Relaxed structures from a DFT study of one Ti atom on free-standing graphene with a single C vacancy, at 4% biaxial tension

They can include metastable forms and reference structures, such as a clean host or a free molecule. Learned potentials proposed many of the starting structures, and made any amorphous part.

A slab (C71Ti, net moment 2 μB), relaxed in r2SCAN+rVV10:
72
Lattice="15.3176 0 0 -7.6588 13.2655 0 0 0 14" pbc="T T F"
C 5.134 0 6.432
C 7.657 0.001 6.429
C 10.18 0 6.432
C 5.118 1.477 6.439
C 7.657 1.475 6.432
C 10.196 1.477 6.439
C 3.837 2.217 6.45
C 6.385 2.214 6.435
C 8.929 2.214 6.435
C -1.298 3.734 6.438
C 1.295 3.734 6.436
C 3.837 3.696 6.438
C 6.384 3.687 6.436
C 8.93 3.687 6.436
C 11.477 3.695 6.439
C -2.57 4.448 6.432
C 2.566 4.448 6.431
C 5.109 4.424 6.435
C 7.657 4.422 6.436
C 10.205 4.424 6.435
C -0.002 4.452 6.433
C -2.56 5.909 6.427
C -0.002 5.913 6.427
C 2.556 5.909 6.427
C 5.105 5.895 6.432
C 7.657 5.892 6.436
C 10.209 5.895 6.432
C -1.28 6.642 6.426
C 1.276 6.642 6.426
C 3.828 6.633 6.428
C 6.381 6.627 6.435
C 8.933 6.628 6.435
C 11.486 6.633 6.429
C -3.822 8.096 6.427
C -1.276 8.108 6.426
C 1.272 8.108 6.426
C 3.819 8.096 6.427
C 6.376 8.093 6.438
C 8.938 8.093 6.439
C -2.548 8.838 6.426
C -0.002 8.844 6.426
C 2.544 8.838 6.426
C 5.089 8.818 6.431
C 7.657 8.832 6.45
C 10.225 8.818 6.432
C -5.075 10.277 6.438
C -2.54 10.309 6.428
C -0.002 10.315 6.426
C 2.536 10.309 6.427
C 5.072 10.276 6.436
C -3.805 11.04 6.434
C 3.801 11.039 6.433
C -1.27 11.052 6.426
C 1.266 11.052 6.426
C -3.78 12.521 6.438
C -1.264 12.526 6.427
C 1.261 12.526 6.427
C 3.776 12.521 6.438
C 2.574 1.487 6.478
C 12.741 1.487 6.478
C 11.477 2.217 6.45
C -1.297 2.276 6.478
C 1.294 2.277 6.477
C 7.657 10.292 6.478
C -6.338 11.007 6.479
C 6.333 11.006 6.477
C -5.043 13.249 6.48
C 5.039 13.249 6.478
C -0.001 1.648 6.555
C -6.235 12.442 6.558
C 6.23 12.441 6.555
Ti 15.313 0.002 7.574
